Relaxed structures: CdCl2 on WSi2N4

In the stack, the two sheets are strained by up to about 3% to share a cell.

The stack (Cd4Cl8N28Si14W7), relaxed in r2SCAN+rVV10:
61
Lattice="7.6584 0 0 3.8292 6.6324 0 0 0 27.1365" pbc="T T F"
N 1.641 0.316 7
N 6.564 1.263 7
N 3.829 2.211 7.001
N 8.752 3.158 7
N 6.017 4.106 7
N 3.282 5.053 7
N 8.205 6.001 7
Si 3.282 0.632 7.493
Si 8.205 1.579 7.493
Si 5.47 2.527 7.493
Si 2.735 3.474 7.493
Si 7.658 4.422 7.493
Si 4.923 5.369 7.493
Si 9.847 6.316 7.493
N 3.282 0.632 9.228
N 8.205 1.579 9.228
N 5.47 2.526 9.228
N 2.735 3.474 9.228
N 7.658 4.422 9.228
N 4.923 5.369 9.228
N 9.846 6.316 9.228
W 0 0 10.485
W 4.923 0.947 10.485
W 2.188 1.895 10.485
W 7.111 2.843 10.485
W 4.376 3.79 10.485
W 9.299 4.737 10.485
W 6.564 5.685 10.485
N 3.282 0.632 11.742
N 8.206 1.579 11.741
N 5.47 2.527 11.742
N 2.735 3.474 11.742
N 7.658 4.422 11.743
N 4.923 5.369 11.742
N 9.846 6.317 11.741
Si 3.282 0.632 13.477
Si 8.205 1.579 13.476
Si 5.471 2.527 13.476
Si 2.735 3.474 13.476
Si 7.659 4.422 13.478
Si 4.923 5.369 13.477
Si 9.847 6.317 13.476
N 1.64 0.315 13.967
N 6.565 1.263 13.964
N 3.83 2.211 13.97
N 8.753 3.157 13.969
N 6.017 4.106 13.97
N 3.281 5.054 13.966
N 8.206 6.002 13.968
Cl 2.225 1.276 17.234
Cl 6.052 1.275 17.236
Cl 4.141 4.591 17.234
Cl 7.968 4.591 17.233
Cd 0.31 0.17 18.685
Cd 4.139 0.17 18.685
Cd 2.225 3.486 18.685
Cd 6.054 3.486 18.685
Cl 4.139 2.381 20.136
Cl 7.968 2.381 20.136
Cl 6.054 5.697 20.136
Cl 9.883 5.697 20.136
